Relaxed surfaces of GaV2Mn3 (P-3m1)

Miller indices refer to the conventional cell with roughly a = 4.3 Å, c = 5.2 Å. A slab's termination, or an adsorbate's site, needn't be the most stable one. Unless it was free, the lattice is the bulk crystal's, which may come from another functional.

A (11-20) slab (4 Ga, 12 Mn and 8 V atoms, net moment 15.2 μB), relaxed in RPBE:
24
Lattice="5.0793 0 0 0 7.1469 0 0 0 20.7494" pbc="T T F"
Ga 0 0 6.966
Mn 2.54 0 7.332
V 3.485 2.33 7.257
Mn 1.008 2.366 7.258
V 1.595 4.817 7.257
Mn 4.071 4.78 7.258
V 1.632 1.189 9.338
Mn 4.16 1.189 9.302
Ga 0 3.573 9.333
Mn 2.54 3.573 9.287
Mn 0.919 5.958 9.302
V 3.447 5.958 9.338
Ga 0 0 11.416
Mn 0.919 2.384 11.447
V 3.447 2.385 11.412
V 1.632 4.762 11.412
Mn 4.16 4.762 11.447
Mn 2.54 0 11.462
Mn 2.54 3.573 13.417
V 1.595 1.243 13.492
Mn 4.071 1.207 13.492
Mn 1.008 5.94 13.492
V 3.485 5.903 13.492
Ga 0 3.573 13.784

A (11-20) slab with H added as an adsorbate (4 Ga, 1 H, 12 Mn and 8 V atoms, net moment 15.6 μB), relaxed in RPBE with the first 12 atoms held:
25
Lattice="5.0793 0 0 0 7.1469 0 0 0 20.7494" pbc="T T F"
Ga 0 0 5.716
V 3.485 2.33 6.007
Mn 1.008 2.366 6.008
V 1.595 4.817 6.007
Mn 4.071 4.78 6.008
Mn 2.54 0 6.082
Mn 2.54 3.573 8.037
V 1.632 1.189 8.088
Mn 4.16 1.189 8.052
Ga 0 3.573 8.083
Mn 0.919 5.958 8.052
V 3.447 5.958 8.088
Ga 0 7.146 10.148
Mn 2.54 0.001 10.22
Mn 0.93 2.38 10.192
V 3.45 2.383 10.166
V 1.629 4.759 10.164
Mn 4.15 4.764 10.195
Mn 2.541 3.571 12.176
V 1.611 1.241 12.258
Mn 4.1 1.177 12.257
V 3.445 5.895 12.262
Mn 0.977 5.968 12.261
Ga 0.003 3.575 12.477
H 0.208 0.171 13.27

A (11-20) slab with H added as an adsorbate (4 Ga, 1 H, 12 Mn and 8 V atoms, net moment 14.7 μB), relaxed in RPBE with the first 12 atoms held:
25
Lattice="5.0793 0 0 0 7.1469 0 0 0 20.7494" pbc="T T F"
Ga 0 0 5.716
V 3.485 2.33 6.007
Mn 1.008 2.366 6.008
V 1.595 4.817 6.007
Mn 4.071 4.78 6.008
Mn 2.54 0 6.082
Mn 2.54 3.573 8.037
V 1.632 1.189 8.088
Mn 4.16 1.189 8.052
Ga 0 3.573 8.083
Mn 0.919 5.958 8.052
V 3.447 5.958 8.088
V 1.629 4.759 10.14
Ga 5.073 0.003 10.163
Mn 0.922 2.383 10.192
V 3.44 2.388 10.17
Mn 4.16 4.764 10.194
Mn 2.535 7.142 10.205
V 1.573 1.211 12.222
Mn 4.044 1.189 12.244
Mn 2.466 3.574 12.197
Mn 0.973 5.885 12.203
V 3.491 5.92 12.21
Ga 5.004 3.53 12.457
H 2.172 5.066 13.281

A (11-20) slab with OH added as an adsorbate (4 Ga, 1 H, 12 Mn, 1 O and 8 V atoms, net moment 15.4 μB), relaxed in RPBE with the first 12 atoms held:
26
Lattice="5.0793 0 0 0 7.1469 0 0 0 20.7494" pbc="T T F"
Ga 0 0 5.716
V 3.485 2.33 6.007
Mn 1.008 2.366 6.008
V 1.595 4.817 6.007
Mn 4.071 4.78 6.008
Mn 2.54 0 6.082
Mn 2.54 3.573 8.037
V 1.632 1.189 8.088
Mn 4.16 1.189 8.052
Ga 0 3.573 8.083
Mn 0.919 5.958 8.052
V 3.447 5.958 8.088
Ga 0 0 10.169
Mn 2.54 0 10.226
Mn 0.905 2.379 10.196
V 3.429 2.393 10.153
V 1.651 4.754 10.153
Mn 4.175 4.767 10.197
V 1.555 1.236 12.249
Mn 3.967 1.292 12.242
Mn 2.54 3.574 12.177
Mn 1.113 5.856 12.243
V 3.526 5.912 12.248
Ga 0 3.573 12.481
O 0.001 0.003 13.448
H 0.003 0.006 14.421

A (11-20) slab with OH added as an adsorbate (4 Ga, 1 H, 12 Mn, 1 O and 8 V atoms, net moment 14.8 μB), relaxed in RPBE with the first 12 atoms held:
26
Lattice="5.0793 0 0 0 7.1469 0 0 0 20.7494" pbc="T T F"
Ga 0 0 5.716
V 3.485 2.33 6.007
Mn 1.008 2.366 6.008
V 1.595 4.817 6.007
Mn 4.071 4.78 6.008
Mn 2.54 0 6.082
Mn 2.54 3.573 8.037
V 1.632 1.189 8.088
Mn 4.16 1.189 8.052
Ga 0 3.573 8.083
Mn 0.919 5.958 8.052
V 3.447 5.958 8.088
Ga 0.01 0.004 10.159
Mn 2.549 0.011 10.202
Mn 0.932 2.384 10.192
V 3.454 2.384 10.154
V 1.643 4.756 10.158
Mn 4.148 4.769 10.163
V 1.57 1.181 12.242
V 3.512 5.932 12.18
Mn 1.042 5.993 12.24
Mn 4.187 1.227 12.266
Mn 2.603 3.63 12.256
Ga 0.084 3.663 12.315
O 2.837 1.98 13.602
H 2.865 1.949 14.57
